Relaxed structures from a DFT study of TaF4 adsorbed on Al-terminated Al3Ta(110)

They can include metastable forms and reference structures, such as a clean host or a free molecule. Learned potentials proposed many of the starting structures, and made any amorphous part.

A slab (Al66F4Ta19), relaxed in rev-vdW-DF2 with the first 48 atoms held:
89
Lattice="10.8783 0 0 -2.7196 12.8247 0 0 0 25" pbc="T T F"
Al 1.36 2.138 6
Al 4.079 2.138 6
Al 6.799 2.138 6
Al 9.518 2.138 6
Al -1.36 6.412 6
Al 1.36 6.412 6
Al 4.079 6.412 6
Al 6.799 6.412 6
Al -1.36 10.687 6
Al 1.36 10.687 6
Al 4.079 10.687 6
Al 6.799 10.687 6
Al 0 0 7.36
Ta 2.72 0 7.36
Al 5.439 0 7.36
Ta 8.159 0 7.36
Ta 0 4.275 7.36
Al 2.72 4.275 7.36
Ta 5.439 4.275 7.36
Al 8.159 4.275 7.36
Al 0 8.55 7.36
Ta 2.72 8.55 7.36
Al 5.439 8.55 7.36
Ta 8.159 8.55 7.36
Al 1.36 2.138 8.72
Al 4.079 2.138 8.72
Al 6.799 2.138 8.72
Al 9.518 2.138 8.72
Al -1.36 6.412 8.72
Al 1.36 6.412 8.72
Al 4.079 6.412 8.72
Al 6.799 6.412 8.72
Al -1.36 10.687 8.72
Al 1.36 10.687 8.72
Al 4.079 10.687 8.72
Al 6.799 10.687 8.72
Ta 0 0 10.079
Al 2.72 0 10.079
Ta 5.439 0 10.079
Al 8.159 0 10.079
Al 0 4.275 10.079
Ta 2.72 4.275 10.079
Al 5.439 4.275 10.079
Ta 8.159 4.275 10.079
Ta 0 8.55 10.079
Al 2.72 8.55 10.079
Ta 5.439 8.55 10.079
Al 8.159 8.55 10.079
Al 1.361 2.14 11.416
Al 4.079 2.138 11.421
Al 6.798 2.134 11.416
Al 9.519 2.138 11.413
Al 1.357 6.41 11.415
Al 4.083 6.409 11.413
Al 6.8 6.404 11.397
Al 9.517 6.404 11.397
Al -1.36 10.695 11.397
Al 1.356 10.69 11.413
Al 4.082 10.69 11.415
Al 6.801 10.695 11.396
Ta -0.001 4.283 12.791
Ta 5.44 4.285 12.791
Ta 8.159 8.55 12.762
Ta -0.001 12.814 12.791
Ta 5.441 12.816 12.791
Al -0.03 8.548 12.946
Ta 2.72 8.55 12.872
Al 5.469 8.552 12.946
Al 0.001 0.021 12.994
Al 8.158 4.254 12.994
Al 2.72 4.289 13.061
Al 2.719 12.81 13.061
Al 6.838 6.401 14.018
Al 9.482 6.399 14.018
Al -1.398 10.699 14.018
Al 6.836 10.7 14.018
Al 1.365 2.138 14.058
Al 4.08 2.138 14.063
Al 6.794 2.137 14.058
Al 9.519 2.138 14.053
Al 1.285 6.366 14.109
Al 4.153 6.369 14.107
Al 1.287 10.73 14.107
Al 4.154 10.733 14.109
Ta 2.72 8.55 15.477
F 1.37 7.109 15.944
F 4.068 7.107 15.943
F 1.371 9.992 15.944
F 4.07 9.989 15.944

A slab (Al66F4Ta19), relaxed in rev-vdW-DF2 with the first 48 atoms held:
89
Lattice="10.8783 0 0 -2.7196 12.8247 0 0 0 25" pbc="T T F"
Al 1.36 2.138 6
Al 4.079 2.138 6
Al 6.799 2.138 6
Al 9.518 2.138 6
Al -1.36 6.412 6
Al 1.36 6.412 6
Al 4.079 6.412 6
Al 6.799 6.412 6
Al -1.36 10.687 6
Al 1.36 10.687 6
Al 4.079 10.687 6
Al 6.799 10.687 6
Al 0 0 7.36
Ta 2.72 0 7.36
Al 5.439 0 7.36
Ta 8.159 0 7.36
Ta 0 4.275 7.36
Al 2.72 4.275 7.36
Ta 5.439 4.275 7.36
Al 8.159 4.275 7.36
Al 0 8.55 7.36
Ta 2.72 8.55 7.36
Al 5.439 8.55 7.36
Ta 8.159 8.55 7.36
Al 1.36 2.138 8.72
Al 4.079 2.138 8.72
Al 6.799 2.138 8.72
Al 9.518 2.138 8.72
Al -1.36 6.412 8.72
Al 1.36 6.412 8.72
Al 4.079 6.412 8.72
Al 6.799 6.412 8.72
Al -1.36 10.687 8.72
Al 1.36 10.687 8.72
Al 4.079 10.687 8.72
Al 6.799 10.687 8.72
Ta 0 0 10.079
Al 2.72 0 10.079
Ta 5.439 0 10.079
Al 8.159 0 10.079
Al 0 4.275 10.079
Ta 2.72 4.275 10.079
Al 5.439 4.275 10.079
Ta 8.159 4.275 10.079
Ta 0 8.55 10.079
Al 2.72 8.55 10.079
Ta 5.439 8.55 10.079
Al 8.159 8.55 10.079
Al 1.362 2.141 11.414
Al 4.079 2.141 11.405
Al 6.795 2.137 11.418
Al 9.518 2.138 11.386
Al -1.357 6.418 11.412
Al 1.356 6.411 11.409
Al 4.073 6.412 11.411
Al 6.799 6.409 11.415
Al -1.358 10.684 11.415
Al 1.358 10.684 11.404
Al 4.076 10.688 11.419
Al 6.8 10.686 11.385
Ta 2.72 0.001 12.779
Ta 0.001 4.279 12.778
Ta 5.424 4.272 12.779
Ta 8.16 8.547 12.778
Ta 2.705 8.552 12.777
Ta 8.116 -0.001 12.921
Al 0.015 0.001 12.98
Al 5.4 -0.001 13.013
Al 2.707 4.289 13
Al 8.17 4.303 12.981
Al -0.013 8.538 12.999
Al 5.451 8.52 12.981
Al 4.039 2.164 14.034
Al 9.572 2.157 13.989
Al 1.321 10.661 14.034
Al 6.851 10.67 13.989
Al 1.366 2.141 14.055
Al 6.775 2.316 14.122
Al 1.36 6.422 14.05
Al 4.076 6.412 14.056
Al 6.795 6.404 14.065
Al 9.518 6.411 14.059
Al 4.053 10.506 14.123
Al -1.352 10.685 14.055
Ta 4.706 12.822 15.635
F 7.176 2.023 15.958
F 4.454 10.798 15.959
F 5.6 -0.001 16.179
F 6.277 12.823 16.677
